Relaxed point defects in InSe (P-6m2)

Each is one defect in a periodic cell, named by the atoms that it adds and removes. Nearby atoms may have rearranged, and its site needn't be the most stable one. Unless it was free, the lattice is the bulk crystal's, which may come from another functional.

Se in place of one In atom (In27Se29, charge -3), relaxed in r2SCAN+rVV10:
56
Lattice="2.0095 -10.4416 0 -8.0379 -6.9611 0 0 0 -16.8351" pbc="T T T"
Se 1.335 -10.707 -16.319
In -1.547 -10.331 -15.466
In -1.747 -3.24 -15.357
In -3.942 -14.061 -15.31
In -6.128 -10.275 -15.282
In 0.027 -7.098 -15.258
In -4.1 -6.894 -15.258
Se -1.93 -12.664 -14.271
Se -3.918 -9.318 -14.277
Se -5.958 -12.738 -14.242
Se -1.983 -5.698 -14.247
Se -6.016 -5.787 -13.977
Se -0.185 -9.09 -13.664
Se 0.067 -2.509 -13.692
Se -4.014 -13.91 -11.111
Se -5.975 -10.45 -11.109
Se -2 -10.459 -11.106
Se -8.022 -6.969 -11.131
Se -3.992 -6.97 -11.137
Se 0.018 -6.931 -11.083
Se -2.013 -3.489 -11.109
In -6.006 -15.096 -9.858
In 0.02 -11.609 -9.854
In -6.001 -8.123 -9.867
In -1.996 -8.13 -9.864
In -4.02 -4.651 -9.859
In 0.035 -4.608 -9.851
In -3.985 -11.61 -9.812
In -6.006 -15.085 -7.07
In 0.009 -11.629 -7.067
In -5.979 -8.154 -7.072
In -1.988 -8.142 -7.067
In -4.029 -4.682 -7.068
In 0.024 -4.618 -7.067
In -3.988 -11.633 -7.04
Se -4.011 -13.949 -5.756
Se -5.997 -10.459 -5.767
Se -1.987 -10.456 -5.769
Se -8.012 -6.981 -5.817
Se -3.993 -6.989 -5.764
Se 0.017 -6.946 -5.808
Se -2.028 -3.508 -5.794
Se -0.185 -9.136 -2.933
Se -0.021 -2.486 -2.894
Se -6.022 -5.757 -2.703
Se -4.136 -9.242 -2.587
Se -6.064 -12.754 -2.481
Se -2.013 -12.743 -2.534
Se -2.051 -5.821 -2.517
In 1.84 -10.487 -1.886
In -2.016 -10.331 -1.369
In -4.027 -13.955 -1.254
In -6.149 -10.368 -1.255
In -1.938 -3.44 -1.286
In -0.031 -7.064 -1.241
In -4.103 -6.936 -1.23

Se in place of one In atom (In27Se29, charge -2, atomic moments summing to 0.6 μB), relaxed in r2SCAN+rVV10:
56
Lattice="2.0095 -10.4416 0 -8.0379 -6.9611 0 0 0 -16.8351" pbc="T T T"
Se 1.812 -9.878 -16.209
In -4.038 -14.032 -15.416
In -4.105 -6.936 -15.402
In -6.224 -10.371 -15.316
In -1.89 -10.387 -15.297
In -0.002 -7.183 -15.316
In -1.912 -3.384 -15.315
Se -6.035 -12.803 -14.227
Se -2.055 -12.772 -14.179
Se -4.088 -9.294 -14.229
Se -6.151 -5.879 -14.197
Se -2.062 -5.786 -14.232
Se -0.045 -2.394 -13.896
Se -0.278 -9.175 -13.717
Se -4.01 -13.952 -11.098
Se -5.997 -10.468 -11.104
Se -2.01 -10.486 -11.088
Se -8.024 -6.983 -11.099
Se -4.013 -6.976 -11.115
Se 0.017 -6.953 -11.087
Se -2.012 -3.511 -11.1
In -1.995 -8.146 -9.869
In -6.014 -15.109 -9.836
In -4.009 -11.635 -9.817
In 0.019 -11.636 -9.837
In -6.009 -8.148 -9.842
In -4.008 -4.664 -9.825
In 0.025 -4.638 -9.832
In -6 -15.105 -7.05
In -1.97 -8.16 -7.076
In -4.002 -11.63 -7.041
In 0.022 -11.642 -7.048
In -5.985 -8.166 -7.049
In -4.002 -4.683 -7.033
In 0.031 -4.642 -7.042
Se -4.003 -13.94 -5.766
Se -1.988 -10.469 -5.779
Se -8.009 -6.992 -5.787
Se -3.973 -7.012 -5.774
Se 0.022 -6.973 -5.792
Se -2.001 -3.51 -5.76
Se -5.999 -10.466 -5.742
Se -5.86 -5.695 -2.852
Se -0.112 -9.193 -2.811
Se 0.024 -2.362 -2.739
Se -1.971 -12.698 -2.578
Se -1.989 -5.745 -2.57
Se -6.055 -12.763 -2.541
Se -4.022 -9.303 -2.539
In -5.964 -17.3 -1.819
In -3.985 -13.938 -1.352
In -4.025 -6.923 -1.351
In -6.071 -10.416 -1.265
In -1.923 -10.392 -1.267
In -0.018 -7.017 -1.264
In -1.958 -3.412 -1.278
